Relaxed structures from a DFT study of amorphous Pd78Cu6Si16

They can include metastable forms and reference structures, such as a clean host or a free molecule. Learned potentials proposed many of the starting structures, and made any amorphous part.

A host's cell (6 Cu, 78 Pd and 16 Si atoms), relaxed in r2SCAN with forces of up to 0.13 eV/Å left:
100
Lattice="11.3929 0.033 0.0257 0.0344 11.1574 -0.1437 0.0263 -0.1429 11.5347" pbc="T T T"
Pd 8.074 9.563 -0.091
Si 4.009 10.507 -0.077
Pd 9.134 7.083 0.121
Pd 2.11 9.075 0.116
Pd 9.804 0.354 0.266
Pd 2.843 1.67 0.415
Pd 4.725 5.262 0.635
Pd 9.087 3.298 0.663
Si 7.476 1.573 0.946
Pd 4.745 8.324 0.913
Pd 0.469 6.95 1.018
Pd 6.047 10.885 1.033
Pd 0.825 11.126 1.353
Pd 5.192 2.429 1.478
Pd 7.281 5.339 1.519
Pd 0.101 4.171 1.764
Cu 7.393 7.965 1.799
Pd 10.01 8.977 1.946
Pd 2.838 4.053 2.14
Pd 2.913 6.77 2.184
Pd 3.544 10.865 2.231
Si 1.498 2.11 2.366
Pd 8.337 11.13 2.432
Pd 10.416 1.757 2.527
Pd 9.691 6.21 2.624
Pd 7.559 2.941 2.938
Si 5.286 4.337 2.857
Pd 1.4 9.081 2.939
Si 3.856 8.663 3.215
Pd 5.489 6.669 3.303
Si 9.666 3.985 3.431
Pd 6.027 9.464 3.358
Pd 0.953 5.793 3.646
Pd 5.956 0.947 3.773
Pd 3.522 2.12 3.815
Pd 10.361 10.534 4.113
Pd 1.326 0.578 4.214
Pd 8.247 8.128 4.241
Pd 0.467 3.183 4.334
Pd 7.688 5.364 4.296
Pd 10.889 7.889 4.44
Pd 3.52 5.045 4.709
Pd 9.31 1.992 4.928
Pd 2.479 7.632 4.892
Pd 3.505 10.275 4.938
Pd 5.746 3.517 5.035
Pd 7.813 10.705 5.183
Pd 10.248 5.323 5.396
Pd 5.111 8.177 5.597
Cu 0.877 9.608 5.64
Si 1.32 4.967 5.832
Si 7.11 1.739 5.892
Pd 4.734 1.272 6.143
Pd 2.381 2.851 6.224
Cu 5.832 5.737 6.205
Cu 11.1 0.627 6.313
Si 7.245 8.714 6.339
Pd 8.116 3.831 6.607
Pd 8.211 6.662 6.685
Pd 9.736 9.215 6.699
Pd 0.631 7.119 6.841
Pd 10.929 3.161 6.993
Si 2.767 8.876 6.969
Pd 2.107 0.343 7.138
Pd 3.446 6.51 7.102
Pd 8.868 1.065 7.477
Pd 4.429 3.889 7.627
Pd 4.591 10.234 7.609
Pd 7.206 10.276 8.023
Pd 5.877 7.56 8.106
Pd 6.454 2.191 8.196
Pd 1.637 4.788 8.158
Si 4.107 1.516 8.33
Pd 10.087 5.568 8.296
Pd 0.773 9.518 8.341
Si 10.547 7.86 8.601
Pd 6.935 5.047 8.698
Pd 11.185 1.081 8.866
Cu 9.575 10.303 9.123
Pd 8.362 7.958 9.153
Pd 3.376 8.306 9.239
Pd 2.181 2.414 9.257
Pd 9.031 3.188 9.268
Si 11.388 3.474 9.266
Pd 4.208 5.757 9.578
Pd 2.727 10.953 9.625
Pd 1.069 6.844 9.743
Pd 5.746 9.375 10.135
Pd 7.856 0.874 10.202
Pd 5.192 0.926 10.336
Cu 4.253 3.307 10.32
Si 0.56 10.926 10.533
Si 8.256 5.034 10.687
Pd 6.53 6.763 10.819
Pd 10.858 8.875 10.821
Pd 6.671 3.303 10.914
Pd 10.727 4.949 10.906
Pd 2.049 4.538 11.128
Pd 0.278 2.182 11.327
Si 2.958 6.703 11.34

A host's cell (6 Cu, 78 Pd and 16 Si atoms), relaxed in r2SCAN with forces of up to 0.14 eV/Å left:
100
Lattice="11.4839 -0.0223 -0.1061 -0.0223 11.289 0.0804 -0.1062 0.0803 11.3217" pbc="T T T"
Pd 8.13 9.596 0.045
Cu 9.453 7.127 0.227
Pd 6.927 3.454 0.322
Pd 11.39 5.127 0.677
Pd 10.764 9.241 0.697
Si 9.218 2.623 0.84
Pd 7.489 0.742 0.941
Cu 1.116 7.493 1.018
Si 6.457 5.686 1.289
Pd 10.128 0.507 1.611
Pd 8.86 5.002 1.592
Pd 2.573 5.46 1.627
Pd 2.859 9.41 1.615
Si 1.547 3.335 1.738
Pd 5.887 9.772 1.866
Pd 4.799 4.024 1.991
Pd 1.309 0.737 2.119
Si 5.866 1.971 2.14
Pd 4.645 7.155 2.141
Pd 7.643 7.583 2.051
Pd 4.11 0.457 2.248
Pd 10.854 2.921 2.594
Pd 10.598 7.14 2.571
Cu 0.558 9.427 2.897
Pd 9.247 9.658 2.924
Pd 8.031 2.69 2.979
Pd 2.894 2.54 3.484
Pd 2.15 7.468 3.457
Pd 0.832 5.091 3.576
Pd 6.837 5.264 3.572
Pd 6.673 0.349 3.791
Si 7.026 9.284 3.838
Pd 3.942 9.599 4.086
Si 2.4 0.124 4.156
Pd 11.331 0.141 4.208
Pd 9.66 4.868 4.183
Pd 3.573 5.148 4.308
Pd 5.487 2.923 4.364
Pd 5.677 7.524 4.567
Pd 8.71 7.495 4.596
Si 10.568 9.198 4.916
Pd 9.605 1.935 5.081
Pd 0.775 2.901 5.117
Pd 11.418 6.945 5.215
Pd 1.417 9.391 5.29
Pd 4.339 0.758 5.415
Pd 8.569 10.313 5.482
Pd 7.678 3.657 5.669
Si 1.694 5.093 5.901
Cu 3.159 3.085 6.033
Pd 2.941 7.234 6.034
Pd 5.536 5.367 6.138
Pd 6.039 9.868 6.051
Si 8.652 5.653 6.188
Pd 7.118 1.13 6.339
Pd 1.785 0.676 6.483
Pd 10.785 4.472 6.655
Si 5.018 7.741 6.912
Si 11.305 2.105 6.967
Pd 7.431 7.521 6.977
Pd 3.56 9.785 6.961
Pd 10.536 11.182 6.984
Pd 5.36 2.889 7.176
Pd 10.034 8.452 7.152
Pd 9.17 2.341 7.781
Pd 3.229 4.94 7.822
Pd 0.909 6.491 7.803
Pd 1.051 9.406 7.945
Pd 5.137 0.305 8.207
Pd 7.339 4.466 8.179
Pd 8.012 10.78 8.336
Pd 9.414 6.097 8.415
Pd 3.182 2.092 8.602
Pd 5.496 6.3 8.687
Pd 5.98 9.038 8.723
Pd 0.978 3.614 8.77
Pd 3.275 7.891 8.931
Si 2.74 10.999 8.857
Pd 0.622 0.895 9.013
Pd 6.985 1.98 9.312
Cu 8.394 8.227 9.348
Pd 10.325 10.04 9.454
Cu 5.075 3.736 9.558
Si 11.208 5.228 9.642
Pd 11.18 7.562 9.869
Pd 9.292 3.873 10.103
Si 6.521 11.099 10.239
Pd 9.357 1.069 10.271
Pd 1.934 5.981 10.311
Pd 7.465 5.955 10.488
Pd 1.543 9.495 10.534
Pd 4.274 10.198 10.639
Pd 2.37 0.776 11.062
Pd 2.828 3.442 11.103
Pd 4.509 5.655 11.073
Pd 5.856 8.003 11.15
Si 0.019 0.09 11.235
Pd 4.937 1.564 11.162
Pd 0.085 2.55 11.288
Si 3.405 7.87 11.337

A host's cell (6 Cu, 78 Pd and 16 Si atoms), relaxed in r2SCAN with forces of up to 0.15 eV/Å left:
100
Lattice="11.3755 0.1735 0.0147 0.173 11.4315 0.0207 0.0142 0.0204 11.3051" pbc="T T T"
Pd 2.925 4.557 0.262
Pd 9.964 4.582 0.359
Pd 1.69 8.935 0.38
Pd 9.769 11.432 0.379
Si 5.867 1.509 0.459
Pd 0.789 6.265 0.66
Pd 0.856 0.495 0.751
Pd 5.639 3.783 0.833
Si 3.133 10.968 0.81
Pd 3.443 1.956 0.987
Pd 0.919 3.24 1.264
Pd 3.499 6.886 1.306
Pd 10.607 8.77 1.468
Pd 9.943 2.284 1.845
Pd 5.389 11.062 1.788
Pd 8.519 6.909 1.909
Cu 5.686 8.406 1.901
Pd 7.984 9.741 1.899
Cu 6.047 6.022 2.06
Pd 7.613 1.062 2.192
Pd 8.04 4.185 2.281
Pd 3.362 9.264 2.475
Si 10.099 11.332 2.675
Pd 10.799 5.221 2.787
Pd 3.767 4.563 2.889
Pd 0.809 10.173 2.94
Pd 5.368 2.168 3.096
Si 2.315 2.757 3.081
Pd 1.381 7.284 3.123
Pd 2.889 0.443 3.192
Si 10.304 7.392 3.392
Pd 0.387 1.455 3.596
Pd 4.338 7.105 3.941
Pd 7.039 8.001 3.981
Si 7.605 2.749 4.109
Si 4.989 9.378 4.187
Pd 9.579 9.513 4.198
Pd 6.846 10.786 4.193
Pd 6.15 4.586 4.266
Pd 9.863 3.39 4.531
Pd 9.012 0.823 4.615
Pd 1.418 4.463 4.564
Pd 8.755 5.878 4.558
Pd 2.428 9.22 5.007
Pd 3.576 2.534 5.089
Si 2.201 6.716 5.267
Pd 11.295 7.592 5.53
Pd 0.208 10.848 5.495
Pd 4.342 11.251 5.491
Pd 6.266 1.617 5.646
Pd 3.898 5.127 5.702
Pd 1.136 1.938 6.094
Pd 6.475 6.411 6.21
Pd 8.56 8.175 6.281
Pd 6.009 9.157 6.34
Pd 7.797 3.791 6.558
Pd 11.032 4.74 6.647
Si 2.252 11.126 6.642
Pd 3.82 7.657 6.735
Pd 7.96 10.994 6.747
Si 8.884 5.885 6.901
Pd 9.836 1.975 6.956
Cu 5.197 3.356 7.105
Cu 10.228 9.912 7.285
Pd 2.5 3.739 7.624
Pd 1.578 6.273 7.618
Pd 1.315 9.048 7.606
Pd 3.542 1.308 7.686
Pd 10.414 7.385 8.099
Pd 3.865 10.057 8.127
Pd 0.388 0.283 8.243
Si 0.313 2.791 8.2
Pd 4.861 5.598 8.16
Pd 6.332 1.381 8.426
Si 6.221 10.472 8.458
Si 8.441 2.476 8.768
Pd 7.636 6.492 8.794
Pd 5.621 8.18 8.835
Pd 8.245 9.133 8.845
Pd 9.514 4.547 8.933
Pd 9.025 0.256 9.012
Pd 6.768 4.018 9.243
Si 2.998 5.248 9.407
Pd 2.961 7.642 9.548
Pd 4.357 3.157 9.711
Pd 0.709 4.635 9.791
Si 0.647 7.287 9.849
Pd 1.883 2.038 9.912
Pd 11.054 9.671 9.869
Cu 2.151 10.707 9.919
Pd 4.35 0.434 10.19
Pd 10.553 2.286 10.242
Pd 5.181 6.086 10.717
Pd 9.719 7.096 10.672
Pd 7.087 10.969 10.719
Pd 4.46 9.24 11.094
Si 8.959 9.324 11.091
Pd 7.963 2.513 11.15
Cu 7.616 5.401 11.247
Pd 7.028 8.005 11.154

A host's cell (6 Cu, 78 Pd and 16 Si atoms), relaxed in r2SCAN with forces of up to 0.15 eV/Å left:
100
Lattice="11.3541 0.0095 0.0868 0.009 11.4812 0.2738 0.0835 0.2711 11.2977" pbc="T T T"
Pd 0.625 1.114 0.269
Pd 5.182 1.616 0.371
Pd 3.129 8.037 0.369
Si 10.198 8.612 0.625
Si 2.819 1.754 0.772
Pd 6.231 4.284 0.807
Cu 2.445 5.506 0.782
Pd 0.944 9.772 0.836
Pd 9.723 10.929 0.77
Pd 9.51 6.428 0.941
Si 5.444 8.24 1.067
Pd 7.686 8.971 1.632
Pd 0.725 7.235 1.714
Pd 0.149 4.571 1.821
Pd 5.228 10.486 1.75
Pd 4.629 6.152 1.858
Pd 9.905 1.847 1.989
Si 6.961 2.289 1.982
Pd 8.595 4.1 2.149
Pd 3.536 3.495 2.189
Pd 7.858 0.084 2.421
Pd 2.819 11.528 2.61
Pd 1.15 2.249 2.761
Pd 7.248 6.331 2.783
Pd 2.843 8.751 2.88
Pd 10.204 8.893 2.92
Pd 0.066 11.199 2.963
Pd 5.266 1.264 3.18
Pd 2.216 5.652 3.457
Pd 5.485 8.341 3.459
Pd 9.95 6.188 3.633
Pd 5.753 4.148 3.769
Si 6.233 10.601 4.115
Pd 7.814 2.339 4.229
Pd 10.374 3.633 4.242
Si 4.452 6.153 4.163
Si 1.553 10.037 4.317
Pd 8.059 8.387 4.396
Si 7.998 4.775 4.521
Si 1.418 3.663 4.577
Pd 0.884 7.785 4.599
Pd 10.172 1.088 4.7
Pd 3.566 2.666 4.765
Pd 3.922 10.585 4.923
Pd 1.544 0.722 5.042
Si 9.974 7.636 5.392
Pd 3.578 7.9 5.434
Pd 8.119 10.896 5.495
Pd 6.288 6.378 5.633
Pd 10.655 9.929 5.559
Pd 0.502 5.399 5.784
Pd 5.898 0.918 5.88
Pd 3.361 5.118 5.976
Pd 6.057 9.178 6.061
Si 3.589 0.839 6.262
Pd 9.105 5.556 6.439
Pd 6.802 3.741 6.489
Cu 10.432 3.161 6.743
Pd 1.728 9.721 6.681
Pd 8.435 1.513 6.866
Pd 1.605 2.949 6.865
Pd 11.07 0.655 7.173
Pd 8.32 8.279 7.188
Pd 4.33 2.796 7.428
Pd 10.94 7.653 7.431
Pd 2.064 7.089 7.496
Si 5.072 5.109 7.61
Pd 4.354 10.349 7.648
Pd 4.736 7.566 7.917
Pd 2.211 0.431 8.043
Cu 9.925 10.06 8.071
Pd 7.144 10.685 8.216
Pd 11.349 4.946 8.433
Pd 7.064 6.031 8.422
Pd 8.745 3.64 8.665
Pd 2.88 4.832 8.761
Si 7.239 1.662 8.925
Si 6.779 8.373 8.93
Pd 5.114 0.832 9.051
Pd 0.112 2.403 9.129
Pd 9.327 0.66 9.308
Pd 2.518 9.345 9.305
Pd 5.995 3.678 9.457
Pd 9.441 6.655 9.494
Pd 2.844 2.287 9.726
Si 2.587 7.044 9.729
Pd 11.339 8.787 9.859
Cu 0.362 11.249 9.876
Pd 8.641 9.362 10.178
Pd 5.257 9.548 10.245
Pd 4.76 6.296 10.286
Si 8.033 4.984 10.533
Pd 0.58 6.291 10.57
Cu 1.398 3.884 10.995
Cu 3.962 4.077 11.045
Pd 10.195 4.149 11.002
Pd 7.141 7.226 11.103
Pd 3.179 11.328 11.12
Pd 7.127 11.436 11.099
Pd 8.105 2.458 11.189
